Relaxed surfaces of CaSiO3 (P-1)

Miller indices refer to the conventional cell with roughly a = 7.1 Å, b = 7.3 Å, c = 7.9 Å, alpha = 103.4°, beta = 95.4°, gamma = 90.1°. A slab's termination, or an adsorbate's site, needn't be the most stable one. Unless it was free, the lattice is the bulk crystal's, which may come from another functional.

A (001) slab (12 Ca, 36 O and 12 Si atoms), relaxed in r2SCAN:
60
Lattice="7.075 0 0 -0.0069 7.3194 0 0 0 31.4584" pbc="T T F"
O 1.303 3.634 7.658
Ca 6.231 3.655 8.126
O 3.917 3.648 8.78
Si 2.287 3.665 8.884
O 6.392 2.011 9.614
O 6.409 5.336 9.562
O 2.016 5.012 9.845
O 2 2.361 9.909
O 1.02 0.016 10.201
Si 0.629 1.577 10.446
Si 0.637 5.761 10.419
Ca 4.302 1.953 10.491
Ca 4.32 5.424 10.45
O 4.288 7.303 11.697
O 4.321 3.736 11.841
O 0.466 1.834 12.031
O 0.474 5.475 11.993
Si 4.179 0.213 13.279
Ca 0.59 0.007 13.401
Si 4.161 3.402 13.387
Ca 0.542 3.654 13.371
O 3.84 1.801 13.533
O 2.874 6.746 13.923
O 2.835 4.124 14.042
O 5.47 7.203 14.178
O 5.464 3.715 14.276
O 0.894 5.505 14.979
Si 2.5 5.48 14.953
O 0.712 1.763 15.182
Ca 5.423 1.785 15.696
Ca 5.767 5.494 15.762
O 3.403 5.516 16.277
Si 1.615 1.799 16.506
O 3.222 1.774 16.479
O 5.726 3.564 17.182
O 5.72 0.076 17.281
O 1.28 3.155 17.417
O 1.241 0.533 17.535
O 0.275 5.478 17.925
Ca 3.573 3.625 18.087
Si 7.029 3.877 18.071
Ca 3.525 7.272 18.057
Si 7.011 7.065 18.179
O 3.649 5.445 19.427
O 3.641 1.804 19.466
O 6.87 3.543 19.618
O 6.895 7.296 19.761
Si 3.478 1.518 21.039
Ca 6.87 1.855 21.008
Ca 6.888 5.325 20.967
Si 3.486 5.701 21.012
O 3.096 7.263 21.257
O 2.115 4.918 21.549
O 2.1 2.267 21.613
O 4.798 5.268 21.844
O 4.781 1.942 21.896
Si 1.828 3.614 22.575
O 0.198 3.631 22.678
Ca 4.959 3.624 23.333
O 2.812 3.644 23.801

A (10-1) slab (12 Ca, 36 O and 12 Si atoms), relaxed in r2SCAN:
60
Lattice="7.3195 0 0 -1.846 9.9512 0 0 0 26.7188" pbc="T T F"
O 0.075 6.067 7.634
Ca 5.569 4.854 8.324
Ca 1.638 4.676 8.606
O 0.109 8.698 8.669
Si 0.03 7.155 8.829
O 3.727 3.851 9.003
O -0.225 3.596 9.091
O 5.957 6.665 9.656
O 1.256 6.559 9.828
O 3.775 1.235 9.863
O -0.048 1.104 10.013
Si 3.458 2.754 10.177
Si 0.218 2.63 10.297
O 1.832 2.987 10.451
Ca 3.632 9.833 10.52
Ca 0.033 9.94 10.501
O 3.633 7.092 10.586
Si 5.215 7.095 11.081
Si 2.084 7.096 11.155
O 5.553 8.625 11.442
O 1.752 8.638 11.464
O 4.216 3.175 11.588
O -0.469 3.102 11.718
O 5.478 6.027 12.224
O 1.861 6.055 12.34
Si 5.482 2.587 12.53
O 5.449 0.983 12.622
O 1.861 0.988 12.88
Ca -0.005 4.98 13.149
Ca 3.652 4.905 13.155
Ca 5.472 9.476 13.57
Ca 1.815 9.551 13.564
O 5.452 3.517 13.839
O 1.864 3.523 14.097
Si 1.831 1.918 14.189
O 3.605 8.401 14.379
O -0.011 8.43 14.494
O 0.463 1.403 15
O 3.097 1.33 15.13
O -0.087 5.832 15.277
O 3.715 5.819 15.255
Si 0.252 7.361 15.638
Si 3.383 7.36 15.563
O 1.834 7.364 16.133
Ca 5.434 4.516 16.218
Ca 1.835 4.624 16.199
O 5.481 1.518 16.268
Si -0.225 1.875 16.422
Si 3.855 1.751 16.542
O 0.041 3.401 16.706
O 3.538 3.27 16.855
O 4.211 7.897 16.891
O -0.49 7.791 17.063
O 0.218 0.91 17.627
O 3.586 0.654 17.716
Si 5.437 7.302 17.89
O 5.357 5.759 18.05
Ca 3.829 9.781 18.113
Ca -0.102 9.603 18.395
O 5.392 8.39 19.085
